Relaxed crystal structures

LuAl3C3 (P63/mmc), relaxed in r2SCAN+rVV10:
{"group": "P6_3/mmc", "cell": {"a": 3.383, "c": 17.011}, "sites": [["Lu", "2a", 0, 0, 0], ["Al", "2c", "1/3", "2/3", 0.25], ["Al", "4f", "1/3", "2/3", 0.6322], ["C", "2d", "1/3", "2/3", 0.75], ["C", "4f", "1/3", "2/3", 0.0904]]}

SrAl2C2 (P-3m1), relaxed in r2SCAN+rVV10:
{"group": "P-3m1", "cell": {"a": 3.512, "c": 6.57}, "sites": [["Sr", "1a", 0, 0, 0], ["Al", "2d", "1/3", "2/3", 0.627], ["C", "2d", "1/3", "2/3", 0.3007]]}

LuMgAlC2 (P3m1), relaxed in r2SCAN:
{"group": "P3m1", "cell": {"a": 3.542, "c": 5.982}, "sites": [["Lu", "1a", 0, 0, 0], ["C", "1b", "1/3", "2/3", 0.2401], ["Al", "1b", "1/3", "2/3", 0.6232], ["C", "1c", "2/3", "1/3", 0.7279], ["Mg", "1c", "2/3", "1/3", 0.3468]]}

LuBeAlC2 (P3m1), relaxed in r2SCAN+rVV10:
{"group": "P3m1", "cell": {"a": 3.348, "c": 5.676}, "sites": [["Lu", "1a", 0, 0, 0], ["C", "1b", "1/3", "2/3", 0.2458], ["Al", "1b", "1/3", "2/3", 0.6004], ["C", "1c", "2/3", "1/3", 0.7049], ["Be", "1c", "2/3", "1/3", 0.3437]]}

LuZnAlC2 (P3m1), relaxed in r2SCAN+rVV10:
{"group": "P3m1", "cell": {"a": 3.471, "c": 5.852}, "sites": [["Lu", "1a", 0, 0, 0], ["C", "1b", "1/3", "2/3", 0.241], ["Al", "1b", "1/3", "2/3", 0.6132], ["C", "1c", "2/3", "1/3", 0.7241], ["Zn", "1c", "2/3", "1/3", 0.3406]]}

LiLu2Al3C4 (Pm), relaxed in r2SCAN+rVV10:
{"group": "Pm", "cell": {"a": 6.016, "b": 3.441, "c": 5.798, "beta": 89.86}, "sites": [["Lu", "1a", 0, 0, 0], ["Lu", "1b", 0.518, 0.5, 0.0232], ["C", "1a", 0.3284, 0, 0.2635], ["C", "1b", 0.849, 0.5, 0.2524], ["Al", "1a", 0.3517, 0, 0.6272], ["Al", "1b", 0.821, 0.5, 0.6139], ["C", "1a", 0.6703, 0, 0.7454], ["C", "1b", 0.1713, 0.5, 0.7184], ["Li", "1a", 0.6785, 0, 0.3566], ["Al", "1b", 0.1639, 0.5, 0.3583]]}

Lu3Al5C6 (P31m), relaxed in r2SCAN+rVV10:
{"group": "P31m", "cell": {"a": 5.995, "c": 5.753}, "sites": [["Lu", "3c", 0.3216, 0, 0], ["C", "3c", 0.6402, 0, 0.2451], ["Al", "3c", 0.6926, 0, 0.6003], ["C", "1a", 0, 0, 0.7473], ["C", "2b", "1/3", "2/3", 0.706], ["Al", "2b", "1/3", "2/3", 0.3468]]}

Li2LuAlC2 (P3m1), relaxed in r2SCAN+rVV10:
{"group": "P3m1", "cell": {"a": 3.537, "c": 5.92}, "sites": [["Lu", "1a", 0, 0, 0], ["C", "1b", "1/3", "2/3", 0.2609], ["Al", "1b", "1/3", "2/3", 0.6215], ["C", "1c", "2/3", "1/3", 0.7305], ["Li", "1c", "2/3", "1/3", 0.3321], ["Li", "1a", 0, 0, 0.4215]]}

LuBeAlC2 (P2/m), relaxed in r2SCAN+rVV10:
{"group": "P2/m", "cell": {"a": 5.783, "b": 3.353, "c": 5.701, "beta": 90.58}, "sites": [["Lu", "1a", 0, 0, 0], ["Lu", "1e", 0.5, 0.5, 0], ["C", "2m", 0.3426, 0, 0.2719], ["C", "2n", 0.8312, 0.5, 0.2672], ["Be", "2m", 0.6561, 0, 0.3607], ["Al", "2n", 0.1803, 0.5, 0.3803]]}

Al3BC3 (P63/mmc), relaxed in r2SCAN+rVV10:
{"group": "P6_3/mmc", "cell": {"a": 3.406, "c": 15.765}, "sites": [["B", "2a", 0, 0, 0], ["C", "4e", 0, 0, 0.0911], ["Al", "4f", "1/3", "2/3", 0.1222], ["C", "2c", "1/3", "2/3", 0.25], ["Al", "2b", 0, 0, 0.25]]}
